Relaxed structures from a DFT study of gaseous ZnCl2(PMe3); name: dichloro(trimethylphosphine)zinc

They can include metastable forms and fragments. An ion may have rearranged or come apart. Learned potentials proposed many of the starting structures.

The neutral form of ZnCl2(PMe3) (3 C, 2 Cl, 9 H, 1 P and 1 Zn atoms, singlet), relaxed in ωB97X-D3(BJ):
16
pbc="F F F"
Zn -2.437 0.088 0.297
Cl -3.465 -1.759 0.72
Cl -2.859 2.203 0.032
C 0.688 -1.704 0.111
P -0.076 -0.064 0.015
C 0.788 0.952 1.243
C 0.436 0.626 -1.582
H 0.249 -2.352 -0.662
H 0.461 -2.15 1.09
H 1.778 -1.651 -0.027
H 0.379 1.972 1.201
H 0.607 0.547 2.249
H 1.871 0.978 1.05
H 0.016 1.638 -1.673
H 1.532 0.668 -1.667
H 0.031 0.008 -2.397

The cation of ZnCl2(PMe3) (3 C, 2 Cl, 9 H, 1 P and 1 Zn atoms, charge +1, doublet), relaxed in ωB97X-D3(BJ):
16
pbc="F F F"
Zn -1.594 -3.865 1.243
Cl -0.855 -1.986 0.606
Cl -2.307 -5.698 1.875
C 1.94 0.213 -0.455
P 0.559 1.346 -0.428
C -0.69 0.956 -1.644
C -0.112 1.592 1.21
H 1.575 -0.786 -0.158
H 2.711 0.549 0.253
H 2.363 0.165 -1.469
H -1.47 1.731 -1.638
H -0.232 0.899 -2.642
H -1.136 -0.02 -1.386
H -0.539 0.636 1.558
H -0.9 2.358 1.178
H 0.687 1.91 1.895

The anion of ZnCl2(PMe3) (3 C, 2 Cl, 9 H, 1 P and 1 Zn atoms, charge -1, doublet), relaxed in ωB97X-D3(BJ):
16
pbc="F F F"
Zn 2.602 -0.597 -0.392
Cl 2.43 -1.851 1.596
Cl 2.994 1.697 -0.025
C -0.99 -1.544 -0.238
P 0.165 -0.131 -0.232
C -0.183 0.66 1.369
C -0.585 1.033 -1.422
H -0.954 -2.041 -1.22
H -0.638 -2.261 0.519
H -2.026 -1.242 -0.016
H 0.167 -0.02 2.159
H -1.253 0.889 1.499
H 0.418 1.579 1.425
H -1.631 1.276 -1.174
H -0.539 0.601 -2.434
H 0.023 1.951 -1.415

The neutral form of ZnCl(PMe3) (3 C, 1 Cl, 9 H, 1 P and 1 Zn atoms, doublet), relaxed in ωB97X-D3(BJ):
15
pbc="F F F"
Zn -0.575 -1.542 2.295
Cl -0.921 0.39 3.374
C 1.351 0.758 0.437
P -0.037 -0.382 0.173
C 0.385 -1.267 -1.359
C -1.414 0.704 -0.295
H 1.127 1.369 1.323
H 1.509 1.408 -0.437
H 2.269 0.184 0.633
H -0.447 -1.927 -1.642
H 0.59 -0.568 -2.184
H 1.274 -1.892 -1.187
H -2.288 0.095 -0.571
H -1.679 1.314 0.581
H -1.143 1.355 -1.14

The cation of ZnCl(PMe3) (3 C, 1 Cl, 9 H, 1 P and 1 Zn atoms, charge +1, singlet), relaxed in ωB97X-D3(BJ):
15
pbc="F F F"
Zn -1.886 0.803 -1.34
Cl -3.474 1.476 -2.47
C -0.609 -0.206 1.631
P -0.121 0.052 -0.086
C 1.236 1.239 -0.102
C 0.504 -1.513 -0.724
H 0.259 -0.567 2.204
H -0.963 0.737 2.071
H -1.414 -0.954 1.688
H 2.066 0.849 0.507
H 1.589 1.397 -1.131
H 0.904 2.2 0.316
H 1.349 -1.848 -0.103
H 0.848 -1.389 -1.762
H -0.287 -2.277 -0.698

The anion of ZnCl(PMe3) (3 C, 1 Cl, 9 H, 1 P and 1 Zn atoms, charge -1, singlet), relaxed in ωB97X-D3(BJ):
15
pbc="F F F"
Zn -0.601 2.453 2.761
Cl -0.87 0.108 3.65
C 1.287 -0.328 0.619
P 0.098 -1.109 -0.538
C 0.495 -0.17 -2.078
C -1.443 -0.25 -0.039
H 1.017 -0.605 1.65
H 1.258 0.772 0.555
H 2.308 -0.683 0.402
H -0.24 -0.412 -2.863
H 0.485 0.919 -1.904
H 1.492 -0.462 -2.446
H -2.271 -0.552 -0.699
H -1.686 -0.526 0.999
H -1.329 0.846 -0.069
